Relaxed surfaces of Cr2Ni2Ti2O9 (P-3c1)

Miller indices refer to the conventional cell with roughly a = 5.0 Å, c = 13.7 Å. A slab's termination, or an adsorbate's site, needn't be the most stable one. Unless it was free, the lattice is the bulk crystal's, which may come from another functional.

A (01-12) slab (12 Cr, 12 Ni, 54 O and 12 Ti atoms), relaxed in r2SCAN+U:
90
Lattice="5.0094 0 0 0 16.2423 0 0 0 24.3827" pbc="T T F"
O 0.841 2.667 7.387
O 1.664 10.789 7.387
O 1.66 5.329 7.478
O 0.714 8.097 7.492
O 0.844 13.451 7.478
O 1.791 16.218 7.492
Ni 2.398 7.167 7.835
Ni 0.106 15.288 7.835
Cr 0.098 4.385 7.909
Cr 2.407 12.506 7.909
Ti 2.294 1.767 7.962
Ti 0.211 9.888 7.962
O 3.43 3.31 8.392
O 4.084 11.431 8.392
O 3.964 0.566 8.472
O 4.052 5.966 8.492
O 3.55 8.688 8.472
O 3.462 14.088 8.492
Cr 2.482 4.897 9.168
Ti 4.95 7.474 9.19
Cr 0.023 13.018 9.168
Ti 2.564 15.595 9.19
Ni 4.934 2.097 9.269
Ni 2.58 10.218 9.269
O 1.743 1.298 9.651
O 0.753 4.055 9.684
O 1.683 6.711 9.721
O 0.761 9.419 9.651
O 1.752 12.176 9.684
O 0.822 14.832 9.721
O 3.31 4.912 11.013
O 4.226 7.561 11.026
O 4.204 13.033 11.013
O 3.288 15.682 11.026
O 4.254 2.231 11.127
O 3.26 10.352 11.127
Ni 2.496 1.39 11.468
Ti 4.982 4.1 11.492
Cr 2.512 6.702 11.502
Ni 0.009 9.512 11.468
Ti 2.532 12.221 11.492
Cr 5.002 14.823 11.502
O 0.918 0.169 12.223
O 1.43 2.902 12.191
O 0.918 5.635 12.16
O 1.587 8.29 12.223
O 1.074 11.023 12.191
O 1.587 13.757 12.16
Ti 4.982 1.704 12.891
Ni 2.496 4.414 12.915
Cr 5.002 7.223 12.881
Ti 2.532 9.825 12.891
Ni 0.009 12.535 12.915
Cr 2.512 15.344 12.881
O 4.254 3.573 13.256
O 3.26 11.695 13.256
O 3.31 0.892 13.37
O 3.288 6.364 13.357
O 4.204 9.013 13.37
O 4.227 14.485 13.357
O 0.753 1.749 14.699
O 1.743 4.506 14.731
O 0.822 7.214 14.662
O 1.752 9.87 14.699
O 0.761 12.627 14.731
O 1.683 15.335 14.662
Ni 4.934 3.707 15.114
Ni 2.58 11.828 15.114
Cr 2.482 0.907 15.215
Ti 2.564 6.451 15.193
Cr 0.023 9.028 15.215
Ti 4.95 14.572 15.193
O 3.965 5.238 15.91
O 3.462 7.959 15.89
O 3.55 13.359 15.91
O 4.052 16.08 15.89
O 3.43 2.494 15.991
O 4.084 10.615 15.991
Ti 2.294 4.037 16.421
Ti 0.211 12.158 16.421
Cr 0.098 1.419 16.473
Ni 0.106 6.759 16.548
Cr 2.407 9.54 16.473
Ni 2.398 14.88 16.548
O 1.66 0.475 16.905
O 1.791 5.829 16.891
O 0.845 8.596 16.905
O 0.714 13.95 16.891
O 0.841 3.137 16.995
O 1.664 11.258 16.995

A (01-11) slab (12 Cr, 12 Ni, 54 O and 12 Ti atoms), relaxed in r2SCAN+U:
90
Lattice="5.0094 0 0 -2.5047 14.3997 0 0 0 27.4377" pbc="T T F"
O -1.846 10.814 7.369
Ni -0.143 10.072 7.622
O 1.291 8.646 7.767
O -0.836 13.454 8.01
O 3.431 6.322 8.411
Cr -0.088 7.359 8.416
Ti 2.725 12.461 8.367
O 1.039 11.216 8.579
O 0.816 1.58 8.751
Ti 2.289 9.744 8.844
Cr 2.402 0.619 8.965
O -0.906 8.924 9.124
O 1.576 13.822 9.149
O 1.743 4.256 9.401
Ni 0.07 3.249 9.537
Ni 0.059 12.48 9.73
O -1.729 11.552 9.838
O 3.435 1.988 9.916
Ti 2.585 5.813 9.945
O 0.843 6.888 9.948
Cr -0.01 0.763 10.294
O 3.994 4.57 10.546
O -0.769 14.216 10.587
O 1.705 9.401 10.655
Cr -0.023 8.438 10.931
Ti 2.467 3.311 11.061
O 3.443 7.23 11.239
O 0.798 2.345 11.274
O 0.751 12.064 11.531
Ni 2.509 11.156 11.61
Ni 0.02 5.845 11.68
O 1.8 4.953 11.801
O -0.92 9.785 12.029
O 4.194 0.267 12.082
Ti 0.024 13.774 12.341
Cr 2.514 8.564 12.353
O 0.778 7.651 12.574
O -1.444 12.421 12.714
O 3.295 2.825 12.752
Cr -0.01 1.868 12.994
Ti 0.003 11.108 13.125
O 1.704 10.187 13.322
O 1.578 0.683 13.373
O -0.715 5.508 13.507
Ni 2.506 4.648 13.611
Ni 2.503 13.673 13.828
O 0.715 12.813 13.932
O 0.927 3.238 14.065
O 3.306 8.134 14.117
Ti -0.003 7.214 14.314
Cr 2.516 2.054 14.445
O 4.219 1.097 14.687
O 1.444 5.901 14.724
O -0.778 10.67 14.864
Ti -0.024 4.547 15.098
Cr 2.495 9.758 15.086
O 3.321 3.654 15.357
O 0.92 8.536 15.409
O -1.8 13.368 15.638
Ni 2.501 7.166 15.828
Ni -0.019 12.477 15.759
O -0.75 6.257 15.907
O 1.708 1.577 16.164
O 1.566 11.091 16.2
Ti 0.038 0.611 16.378
Cr 0.023 9.884 16.507
O 3.304 8.921 16.783
O 0.769 4.105 16.851
O 1.016 13.751 16.892
Cr 2.515 3.159 17.144
O 4.079 1.934 17.523
O -0.843 11.433 17.49
Ti 2.424 12.509 17.494
O 1.729 6.769 17.601
Ni -0.058 5.841 17.709
Ni 2.436 0.673 17.902
O -1.743 14.065 18.038
O 3.434 4.5 18.29
O 0.906 9.397 18.314
Cr 0.103 3.303 18.473
Ti 2.721 8.577 18.595
O 1.689 2.341 18.687
O -1.038 7.106 18.859
Cr 0.088 10.963 19.022
O 1.579 11.999 19.027
Ti 2.285 5.861 19.072
O 0.836 4.868 19.428
O -1.291 9.676 19.671
Ni 0.143 8.25 19.817
O 1.847 7.507 20.07

A (01-13) slab (16 Cr, 16 Ni, 72 O and 16 Ti atoms), relaxed in r2SCAN+U with the first 49 atoms held:
120
Lattice="5.0094 0 0 -2.5047 18.9186 0 0 0 28.2047" pbc="T T F"
Ti 2.505 1.504 11.566
O 0.725 18.547 11.612
Ti 0 7.45 11.908
O -0.725 9.325 11.862
O 1.584 3.167 11.969
O 1.721 15.784 12.073
Ni 2.505 17.794 12.065
Cr 2.505 4.873 12.358
O 1.054 0.493 12.524
O 3.306 6.72 12.49
O 0.801 13.185 12.558
Cr 0 15.032 12.691
Ni 0 2.111 12.983
O 4.226 4.121 12.975
Ti 2.505 12.455 13.141
O -0.92 16.738 13.08
O 1.779 10.58 13.187
O 3.23 1.357 13.436
O -1.584 14.118 13.543
Ti 0 18.401 13.482
O 0.783 7.817 13.647
Ni 0 9.827 13.639
Cr 2.505 15.824 13.932
O 1.704 5.218 14.132
O -1.054 11.445 14.098
O 1.704 17.672 14.065
Cr 2.505 7.065 14.265
O 0.783 15.073 14.55
Ni 0 13.062 14.557
Ti 0 4.488 14.715
O 3.425 8.771 14.654
O 0.725 2.613 14.761
O 1.779 12.309 15.01
O 4.089 6.151 15.117
Ti 2.505 10.434 15.056
Ni 2.505 1.86 15.214
O -0.783 18.768 15.221
Cr 0 7.857 15.506
O 0.801 9.705 15.639
O 3.559 3.478 15.673
O -1.704 16.169 15.707
Cr 2.505 18.017 15.839
Ni 2.505 5.095 16.132
O 1.721 7.106 16.124
O 4.089 0.804 16.228
O -0.725 13.565 16.335
Ti 0 15.44 16.289
Ti 0 2.467 16.631
O 0.725 4.342 16.585
O 0.922 1.91 7.424
O -0.814 18.244 7.874
Cr 2.381 1.171 8.029
O 3.382 2.791 8.238
O 2.299 5.957 8.412
O -1.788 15.634 8.49
Ti -2.298 17.534 8.585
O 4.098 0.177 8.691
Ti 2.419 4.331 8.915
O -0.837 12.914 9.005
Ni -0.102 14.788 9.005
Cr -0.036 1.993 9.07
O 1.046 16.405 9.342
O 0.71 3.782 9.391
O 3.369 10.286 9.426
Cr 2.61 12.058 9.601
O 1.72 1.173 9.832
Ni 0.076 18.075 9.793
O 1.557 13.726 9.876
O -0.727 7.641 10.041
Ti -0.183 9.427 10.064
Ti 2.458 15.36 10.226
Ni 2.507 6.803 10.257
O 0.939 11.093 10.28
O -1.74 17.352 10.335
O 3.288 4.815 10.558
Cr -0.002 12.801 10.731
O 1.455 8.424 10.863
O -0.815 14.693 10.947
O 4.167 2.236 10.98
Cr -0.012 4.074 11.133
Ni 2.443 10.055 11.353
O 3.27 12.077 11.417
O 0.926 5.791 11.49
O 0.916 17.093 16.711
O 3.283 10.829 16.814
Ni 2.444 12.807 16.815
Cr 0.024 18.836 17.087
O 1.688 1.734 17.234
O -0.83 8.2 17.274
O 1.423 14.432 17.322
Cr -0.006 10.06 17.453
Ni 2.468 16.035 17.727
O -1.675 18.022 17.701
O 3.251 5.564 17.878
Ti 2.433 7.529 17.893
O 0.937 11.779 17.922
Ti -0.165 13.346 18.089
O 1.563 9.159 18.323
O -0.757 15.258 18.262
O 4.208 2.859 18.373
Ni 0.057 4.851 18.385
Cr 2.623 10.81 18.613
O -1.646 12.612 18.801
O 3.318 0.263 18.897
O 1.028 6.504 18.868
Cr 2.482 2.14 19.028
Ni -0.118 8.107 19.211
O -0.823 9.986 19.211
Ti 2.575 18.283 19.373
O 1.539 3.83 19.491
O 1.695 16.689 19.502
Ti 2.696 5.447 19.632
O 3.202 7.274 19.731
Ni -0.135 16.266 19.759
O 0.864 1.203 19.891
Cr -0.125 2.861 20.166
O 4.132 4.651 20.365
O -1.108 17.681 20.602
Ni 2.442 0.332 20.752
O 3.304 2.036 20.829

A (10-14) slab (16 Cr, 16 Ni, 72 O and 16 Ti atoms), relaxed in r2SCAN+U:
120
Lattice="5.0094 0 0 0 22.1282 0 0 0 25.5087" pbc="T T F"
O 1.507 2.776 7.365
O 1.468 17.658 7.414
O 1.519 10.011 7.535
O 0.485 5.67 8.023
O 4.12 1.549 8.167
O 4.187 8.901 8.216
O 4.265 16.467 8.203
O 0.641 20.186 8.232
Ni 5.003 3.595 8.342
O 0.721 12.679 8.255
Cr 0.087 10.744 8.387
Ti 0.156 18.12 8.39
Cr 4.971 22.053 8.544
Ni 4.991 14.742 8.579
Ti 2.43 2.212 8.687
Ti 0.062 7.319 8.69
Ni 2.521 16.888 8.9
Ni 2.258 5.704 8.983
Cr 2.517 9.563 8.998
O 1.696 0.318 9.077
O 3.283 11.414 9.126
Cr 2.277 20.513 9.109
O 3.223 4.039 9.155
Ti 2.245 13.002 9.171
O 1.808 14.964 9.194
O 3.212 18.84 9.225
O 1.774 7.721 9.265
O 1.026 3.049 10
O 3.903 14.028 10.041
O 4.003 21.395 10.014
O 4.078 6.701 10.125
O 0.912 10.287 10.082
O 0.936 17.733 10.127
O 3.215 2.035 10.851
O 1.718 5.631 10.927
O 3.338 9.249 10.948
O 1.727 12.989 10.93
O 1.684 20.341 10.903
O 3.301 16.68 10.976
Cr 2.511 18.537 11.049
Ni 2.481 0.229 11.107
Ti 2.509 3.737 11.084
Cr 2.527 7.452 11.129
Ti 2.549 14.976 11.13
Ni 2.529 11.163 11.216
Ni 5.008 2.424 11.586
Ni 4.955 13.445 11.643
Ti 4.993 9.736 11.707
Ti 4.925 20.86 11.672
Cr 0.017 6.138 11.785
Cr 0.015 17.228 11.766
O 0.697 0.582 11.912
O 4.202 4.375 11.914
O 0.798 8.005 11.89
O 0.8 15.414 11.89
O 4.241 19.078 11.865
O 4.291 11.616 12.011
O 1.566 3.319 12.74
O 3.406 14.379 12.747
O 3.527 21.736 12.706
O 3.444 6.916 12.77
O 1.483 10.628 12.804
O 1.604 17.984 12.763
O 0.719 20.748 13.498
O 4.212 2.231 13.619
O 0.808 5.86 13.596
O 4.313 9.653 13.597
O 0.769 13.285 13.644
O 4.21 16.949 13.619
Cr 4.993 4.097 13.725
Cr 4.995 15.135 13.743
Ti 0.017 0.499 13.802
Ti 0.085 11.503 13.837
Ni 0.002 7.812 13.924
Ni 0.055 18.918 13.866
Ni 2.481 21.2 14.294
Cr 2.483 2.784 14.38
Ti 2.501 6.498 14.425
Ni 2.529 10.006 14.403
Ti 2.46 17.388 14.379
Cr 2.499 13.827 14.46
O 1.709 15.683 14.533
O 1.672 0.986 14.562
O 3.292 4.604 14.582
O 3.326 12.022 14.606
O 3.283 19.375 14.579
O 1.795 8.2 14.658
O 0.932 3.534 15.385
O 4.074 14.631 15.382
O 4.098 22.076 15.427
O 3.984 7.186 15.509
O 1.007 10.969 15.495
O 1.107 18.335 15.469
O 3.236 2.515 16.245
O 1.798 13.524 16.284
O 3.202 17.4 16.315
Ti 2.765 19.361 16.338
O 1.787 6.196 16.355
O 3.314 9.917 16.433
Cr 2.732 11.85 16.401
O 1.727 20.95 16.384
Cr 2.493 0.672 16.511
Ni 2.751 4.531 16.527
Ni 2.489 15.476 16.609
Ti 4.948 2.916 16.819
Ti 2.58 8.023 16.822
Ni 0.019 17.622 16.93
Cr 0.038 10.311 16.965
Ti 4.853 14.244 17.119
Cr 4.923 21.619 17.122
Ni 0.007 6.64 17.167
O 0.823 1.335 17.294
O 0.89 8.686 17.342
O 4.369 12.178 17.278
O 0.745 15.896 17.306
O 4.289 19.684 17.254
O 4.525 4.565 17.486
O 3.491 0.224 17.974
O 3.503 7.459 18.144
O 3.542 14.705 18.095

A (0001) slab (16 Cr, 16 Ni, 72 O and 16 Ti atoms), relaxed in r2SCAN+U with the first 56 atoms held:
120
Lattice="10.0188 0 0 -5.0094 8.6765 0 0 0 29.289" pbc="T T F"
Cr 0 2.892 11.781
Cr 5.009 2.892 11.781
Cr -2.505 7.23 11.781
Cr 2.505 7.23 11.781
O 1.704 0.079 12.751
O 6.713 0.079 12.751
O 4.089 1.436 12.751
O 9.099 1.436 12.751
O 1.721 2.823 12.751
O 6.731 2.823 12.751
O -0.801 4.417 12.751
O 4.208 4.417 12.751
O 1.584 5.774 12.751
O 6.594 5.774 12.751
O -0.783 7.162 12.751
O 4.226 7.162 12.751
Ti 0 0 13.681
Ti 5.009 0 13.681
Ti -2.505 4.338 13.681
Ti 2.505 4.338 13.681
Ni 2.505 1.446 14.215
Ni 7.514 1.446 14.215
Ni 0 5.784 14.215
Ni 5.009 5.784 14.215
O 3.559 0 15.074
O 8.568 0 15.074
O 0.725 1.256 15.074
O 5.735 1.256 15.074
O -1.779 3.082 15.074
O 3.23 3.082 15.074
O 1.054 4.338 15.074
O 6.063 4.338 15.074
O -1.779 5.595 15.074
O 3.23 5.595 15.074
O -4.284 7.42 15.074
O 0.725 7.42 15.074
Ni 0 2.892 15.932
Ni 5.009 2.892 15.932
Ni -2.505 7.23 15.932
Ni 2.505 7.23 15.932
Ti 0 0 16.466
Ti 5.009 0 16.466
Ti -2.505 4.338 16.466
Ti 2.505 4.338 16.466
O -0.783 1.515 17.396
O 4.226 1.515 17.396
O 1.584 2.902 17.396
O 6.594 2.902 17.396
O -0.801 4.259 17.396
O 4.208 4.259 17.396
O -3.288 5.853 17.396
O 1.721 5.853 17.396
O -0.92 7.241 17.396
O 4.089 7.241 17.396
O -3.306 8.598 17.396
O 1.704 8.598 17.396
Ni 7.456 1.332 7.797
Ni 2.435 1.554 7.797
Ni 5.138 5.791 7.797
O -0.751 1.386 8.231
O 1.669 3.205 8.25
O -3.068 5.629 8.25
O 4.184 7.333 8.231
O 1.399 8.519 8.25
O -3.434 8.634 8.231
O 4.211 1.234 8.296
O 6.844 3.03 8.296
O 3.973 4.413 8.296
Ni 5.009 2.892 9.049
Ti 0 0 9.227
Ni 0.034 2.87 9.209
Ni -2.541 7.213 9.209
Ni 2.507 7.271 9.209
Ti 5.087 0.174 9.561
Ti 2.617 4.184 9.561
Ti 7.325 4.318 9.561
O 0.782 1.524 10.534
O 5.837 1.554 10.531
O 3.437 2.845 10.531
O -1.567 2.956 10.505
O 0.81 4.304 10.476
O 5.755 4.278 10.531
O -1.687 5.823 10.476
O 3.233 5.841 10.505
O -4.081 7.237 10.534
O 0.877 7.226 10.476
O -1.666 8.556 10.505
O 3.299 8.592 10.534
Cr 2.471 1.404 11.497
Cr 7.568 1.438 11.497
Cr 0 5.784 11.478
Cr 4.99 5.835 11.497
Cr 0 5.784 18.367
Cr 2.55 1.475 18.468
Cr 7.466 1.471 18.468
Cr 5.012 5.731 18.468
Cr -0.015 2.895 18.574
Cr -2.495 7.242 18.574
Cr 2.51 7.216 18.574
Cr 5.009 2.892 18.703
O 0.754 4.38 19.499
O -1.593 5.833 19.499
O 0.839 7.14 19.499
O 3.267 0.027 19.621
O 8.33 0.032 19.632
O 0.872 1.447 19.632
O 8.362 2.816 19.621
O 3.399 5.834 19.621
O 5.826 7.198 19.632
O 5.888 1.417 19.696
O 3.293 2.868 19.696
O 5.847 4.391 19.696
Ti 0 0 20.152
Ti -2.339 4.394 20.347
Ti 2.374 4.453 20.347
Ti -0.034 8.505 20.347
O -1.614 4.737 21.913
O 1.714 4.91 21.913
O -0.1 7.706 21.913
Ni 0 5.784 22.144
